Relaxed point defects in NaLi3Cs8As4Ge12 (R3)

Each is one defect in a periodic cell, named by the atoms that it adds and removes. Nearby atoms may have rearranged, and its site needn't be the most stable one. Unless it was free, the lattice is the bulk crystal's, which may come from another functional.

As in place of one Ge atom (As9Cs16Ge23Li6Na2, charge -3), relaxed in r2SCAN:
56
Lattice="-6.8556 11.8743 0 6.8556 11.8743 0 -6.8556 3.9581 -11.2031" pbc="T T T"
Cs -3.539 13.855 -9.892
Cs -6.788 19.736 -9.942
Cs -6.652 7.819 -9.772
As -0.217 15.793 -9.813
Ge -3.563 21.502 -9.768
Ge -3.243 9.957 -9.581
Cs -10.478 14.155 -9.595
Ge -6.937 15.857 -9.576
Cs -6.682 23.644 -8.62
Cs -7.17 11.731 -8.489
Cs -3.332 17.803 -8.467
Cs -3.352 6.055 -8.18
Li -3.309 21.727 -7.18
Na 0.249 15.622 -6.99
Li -3.428 9.877 -6.922
Li -6.896 15.716 -6.916
Ge -5.451 20.416 -6.366
Ge -1.113 8.681 -6.282
As -3.553 24.076 -6.334
Ge -6.837 18.299 -6.223
Ge -1.324 20.464 -6.162
As -5.671 8.749 -6.082
Ge -8.995 14.268 -6.116
Ge -3.452 12.329 -6.001
As -4.747 14.458 -6.044
Ge -2.245 14.556 -6.037
Ge 0.106 18.351 -6.046
As -4.198 3.732 -5.594
Cs -6.922 11.793 -4.272
Cs -0.08 11.825 -4.297
As 0.177 7.96 -4.241
Ge 3.306 13.59 -4.229
Cs -3.478 17.67 -4.171
Cs -3.386 6.68 -3.97
Ge -3.498 13.812 -3.951
Ge -0.104 19.873 -4.032
Cs -3.397 21.821 -3.018
Cs -0.475 3.846 -2.937
Cs 0.554 16.153 -2.624
Cs -3.578 10.123 -2.445
Li 3.2 13.698 -1.582
Na -0.052 7.819 -1.436
Li 0.143 19.768 -1.4
Li -3.555 13.954 -1.283
Ge -0.11 22.261 -0.663
Ge -5.77 12.613 -0.63
Ge 5.422 12.751 -0.621
Ge -2.199 6.289 -0.485
As 1.11 12.607 -0.482
Ge -2.03 18.587 -0.502
Ge 2.301 6.639 -0.439
Ge -0.203 10.457 -0.44
Ge -1.393 12.666 -0.408
Ge 3.807 15.802 -0.371
As -3.252 16.395 -0.409
As 2.273 19.153 -0.28

As in place of one Ge atom (As9Cs16Ge23Li6Na2, charge -5), relaxed in r2SCAN:
56
Lattice="-6.8556 11.8743 0 6.8556 11.8743 0 -6.8556 3.9581 -11.2031" pbc="T T T"
As -0.112 15.756 -9.877
Cs -6.856 19.789 -9.903
Cs -6.661 7.736 -9.764
Cs -3.564 13.809 -9.789
Cs -10.402 13.927 -9.659
Ge -3.643 21.543 -9.728
Ge -3.326 9.88 -9.582
Ge -6.965 15.928 -9.569
Cs -3.445 17.769 -8.404
Cs -6.793 23.682 -8.4
Cs -6.978 11.819 -8.331
Cs -3.398 5.972 -8.148
Li -3.444 21.762 -7.15
Na -0.046 15.591 -7.034
Li -3.537 9.94 -6.93
Li -6.984 15.808 -6.937
Ge -2.531 14.595 -6.262
Ge -5.611 20.427 -6.32
Ge -1.277 8.771 -6.223
Ge -6.952 18.286 -6.239
Ge -1.365 20.447 -6.211
As -5.705 8.698 -6.121
Ge -9.08 14.475 -6.138
Ge 0.054 18.289 -6.088
As -3.125 23.997 -6.101
Ge -2.781 12.078 -5.9
As -4.971 14.936 -5.873
As 2.312 15.342 -5.654
Cs -6.692 11.876 -4.345
As -0.003 7.904 -4.226
Cs -3.508 17.742 -4.211
Cs 0.325 11.727 -4.148
Ge 3.492 13.694 -4.129
Ge -3.48 13.773 -4.14
Ge -0.139 19.82 -4.09
Cs -3.503 6.416 -3.945
Cs -0.238 3.919 -2.9
Cs -3.196 21.825 -2.938
Cs -3.369 10.095 -2.746
Cs 0.228 15.969 -2.723
Li 3.335 13.83 -1.49
Li -3.432 13.952 -1.525
Li 0.048 19.764 -1.468
Na -0.068 7.86 -1.41
Ge -5.63 12.583 -0.677
Ge 5.551 12.686 -0.706
Ge 0.008 22.242 -0.733
Ge -1.32 12.683 -0.478
As -3.268 16.37 -0.493
Ge -2.104 18.598 -0.466
Ge -2.322 6.525 -0.419
Ge 2.229 6.574 -0.447
Ge -0.073 10.501 -0.41
As 1.195 12.687 -0.407
Ge 3.88 15.948 -0.335
As 2.09 19.097 -0.271

Ge in place of one As atom (As15Cs32Ge49Li12Na4, charge -1), relaxed in r2SCAN:
112
Lattice="13.7112 -7.9162 5.6015 -13.7112 -7.9162 5.6015 0 -15.8324 -5.6015" pbc="T T T"
Cs 3.382 -17.828 -4.181
As 0.005 -15.816 -4.245
Cs 0.049 -11.875 -4.17
Cs 6.851 -19.785 -2.776
Cs -0.07 -7.89 -2.738
Na -0.007 -15.843 -1.498
Li -10.271 -21.691 -1.375
Li 3.408 -21.679 -1.378
Li -6.796 -15.873 -1.379
Li 6.924 -15.861 -1.37
Li 3.359 -9.921 -1.375
Li -3.425 -9.808 -1.363
Li -0.007 -3.988 -1.336
Ge -8.16 -22.972 -0.47
Ge 5.521 -22.924 -0.467
Ge 10.269 -19.346 -0.512
Ge -8.968 -17.052 -0.476
Ge 2.228 -17.139 -0.467
Ge 4.749 -17.044 -0.472
Ge 0.051 -13.264 -0.452
Ge -1.316 -11.139 -0.483
Ge -3.384 -7.41 -0.502
Ge 3.407 -7.448 -0.476
Ge -2.1 -5.226 -0.497
As -5.643 -22.906 -0.434
As 8.036 -22.897 -0.446
As -10.159 -19.266 -0.439
Ge -3.442 -19.329 -0.433
As 3.552 -19.257 -0.437
As -4.753 -17.178 -0.42
As 8.958 -17.199 -0.438
Ge -2.257 -17.105 -0.449
As 1.199 -11.043 -0.439
As 2.1 -5.297 -0.447
Cs -6.852 -19.781 1.342
Cs -0.061 -7.893 1.325
Cs -3.423 -25.671 1.4
Cs 3.389 -25.742 1.417
As 0.002 -23.742 1.366
Cs 0.045 -19.801 1.412
Cs 6.858 -19.77 1.362
Cs -3.462 -13.859 1.422
Cs -10.298 -13.807 1.431
Cs 3.446 -13.804 1.429
As -6.857 -11.881 1.357
As 6.836 -11.866 1.361
Cs -6.743 -7.885 1.379
Cs -3.423 -2.063 1.373
Cs 10.247 -13.871 1.503
Ge -6.894 -23.675 1.607
Ge 6.793 -23.666 1.596
Ge -3.465 -17.862 1.631
Ge 10.253 -17.93 1.593
Ge -10.21 -17.796 1.601
Ge 3.512 -17.789 1.605
Ge -0.046 -11.806 1.604
Ge -3.351 -5.973 1.586
Ge 3.382 -6.002 1.6
Cs -3.422 -9.82 2.73
Cs -0.101 -4.003 2.721
Cs -3.445 -21.758 2.806
Cs 10.265 -21.788 2.779
Cs -10.27 -21.749 2.783
Cs 3.441 -21.748 2.789
Cs -6.858 -15.843 2.784
Cs -0.008 -15.827 2.827
Cs 6.913 -15.826 2.833
Cs 3.374 -9.862 2.778
Cs -6.78 -3.977 2.761
Cs 10.298 -9.951 2.863
Na -0.009 -23.745 4.114
Na -6.859 -11.868 4.106
Na 6.867 -11.861 4.125
Li 3.374 -17.843 4.23
Li -3.427 -17.74 4.245
Li 0.052 -11.896 4.228
Li 10.219 -5.985 4.222
Li -3.489 -5.932 4.153
Ge 6.828 -21.275 4.936
Ge -6.861 -21.246 4.93
Ge -8.129 -19.051 4.921
Ge -5.595 -19.053 4.939
Ge 5.592 -19.062 4.928
Ge 8.126 -19.096 4.919
Ge -0.013 -9.367 4.928
Ge -1.28 -7.17 4.94
Ge 1.255 -7.175 4.929
Ge 2.222 -25.065 5.13
Ge -2.257 -25.035 5.133
Ge 0.025 -21.156 5.149
Ge -1.311 -19.019 5.136
Ge 3.416 -15.367 5.126
Ge -4.634 -13.192 5.13
Ge -9.112 -13.141 5.136
Ge -2.116 -13.091 5.125
Ge 4.583 -13.132 5.124
Ge 9.084 -13.125 5.145
Ge -6.825 -9.277 5.135
Ge 6.822 -9.251 5.113
As 1.205 -18.951 5.158
As -3.303 -15.309 5.16
As 2.083 -13.231 5.166
Cs -6.811 -15.845 7.023
Cs -0.008 -15.832 6.965
Ge -0.036 -19.709 7.215
Ge 3.394 -13.92 7.202
Ge -3.352 -13.844 7.203
Cs 3.426 -17.79 8.385
Cs -0.008 -11.888 8.398
Ge 0.031 -17.271 10.521
Ge -1.256 -15.088 10.527
Ge 1.28 -15.066 10.54

One Li vacancy (As16Cs32Ge48Li11Na4, charge -1), relaxed in r2SCAN:
111
Lattice="13.7112 -7.9162 5.6015 -13.7112 -7.9162 5.6015 0 -15.8324 -5.6015" pbc="T T T"
Cs 3.4 -17.836 -4.172
Cs -3.425 -17.73 -4.169
As 0.005 -15.841 -4.24
Cs 0.042 -11.876 -4.17
Cs -6.83 -19.794 -2.789
Cs 6.888 -19.775 -2.747
Cs -0.097 -7.963 -2.734
Na -0.004 -15.828 -1.487
Li 10.234 -21.782 -1.364
Li 3.423 -21.703 -1.372
Li -6.791 -15.84 -1.373
Li 3.364 -9.936 -1.377
Li 0.044 -4.003 -1.372
Ge -8.173 -22.975 -0.488
Ge 5.542 -22.969 -0.469
As 8.058 -22.913 -0.451
Ge -3.448 -19.342 -0.462
Ge 10.278 -19.33 -0.464
Ge 2.226 -17.164 -0.477
As 8.975 -17.194 -0.529
Ge -8.952 -17.064 -0.486
Ge -2.254 -17.121 -0.467
Ge 4.747 -17.058 -0.475
Ge 0 -13.242 -0.469
Ge -1.278 -11.025 -0.537
Ge 3.421 -7.457 -0.477
As -3.321 -7.398 -0.456
Ge -2.111 -5.174 -0.466
As -5.658 -22.912 -0.444
As -10.157 -19.273 -0.446
As 3.561 -19.278 -0.439
As -4.753 -17.189 -0.44
As 1.268 -11.101 -0.416
As 2.106 -5.312 -0.442
Cs -0.004 -7.923 1.341
Cs -3.427 -25.683 1.388
Cs 3.395 -25.74 1.42
As 0 -23.75 1.365
Cs -6.855 -19.787 1.354
Cs 0.061 -19.813 1.423
Cs 6.869 -19.782 1.366
Cs -3.447 -13.853 1.414
Cs 10.258 -13.886 1.443
Cs -10.303 -13.826 1.438
Cs 3.458 -13.822 1.426
As -6.927 -11.925 1.378
As 6.853 -11.869 1.36
Cs -6.785 -7.939 1.409
Ge -6.916 -23.662 1.599
Ge 6.82 -23.68 1.598
Ge -3.466 -17.885 1.607
Ge 10.151 -17.852 1.637
Ge -10.196 -17.799 1.593
Ge 3.507 -17.804 1.6
Ge -0.06 -11.799 1.585
Ge 3.379 -6.022 1.608
Ge -3.339 -5.921 1.599
Cs -3.398 -9.872 2.657
Cs -0.02 -27.714 2.817
Cs -3.439 -21.786 2.814
Cs -10.279 -21.736 2.811
Cs 3.485 -21.737 2.826
Cs 10.282 -21.647 2.833
Cs 6.968 -15.899 2.84
Cs -6.838 -15.822 2.773
Cs 0.002 -15.803 2.81
Cs 3.391 -9.899 2.775
Cs -0.018 -3.991 2.776
Na -0.018 -23.76 4.121
Na -6.852 -11.873 4.114
Na 6.856 -11.878 4.111
Li 3.425 -29.613 4.222
Li -6.784 -23.787 4.228
Li 3.402 -17.859 4.23
Li -3.42 -17.744 4.228
Li 0.051 -11.91 4.196
Li -3.49 -5.976 4.204
Ge -6.856 -21.248 4.928
Ge 6.862 -21.246 4.924
Ge -5.571 -19.065 4.939
Ge -8.104 -19.041 4.921
Ge 5.62 -19.048 4.924
Ge -0.008 -9.382 4.932
Ge -1.27 -7.186 4.933
Ge 1.264 -7.19 4.932
Ge 8.186 -19.044 5.017
Ge 2.238 -25.062 5.122
Ge 0.037 -21.159 5.133
Ge -1.306 -19.024 5.124
Ge 3.418 -15.371 5.123
Ge -4.629 -13.202 5.143
Ge -2.11 -13.104 5.129
Ge 4.59 -13.138 5.134
Ge -6.837 -9.283 5.143
Ge 6.869 -9.28 5.125
Ge -2.25 -25.031 5.175
As 1.209 -18.951 5.152
As -3.303 -15.321 5.163
As 2.091 -13.231 5.163
Ge 9.092 -13.161 5.151
Ge -9.105 -13.147 5.156
Cs -6.8 -15.848 7.028
Cs 0.004 -15.833 6.956
Ge -0.033 -19.718 7.2
Ge -3.341 -13.858 7.209
Ge 3.387 -13.928 7.203
Cs -3.397 -17.817 8.416
Cs 3.444 -17.813 8.377
Ge 0.02 -17.297 10.526
Ge -1.261 -15.109 10.531
Ge 1.273 -15.098 10.538
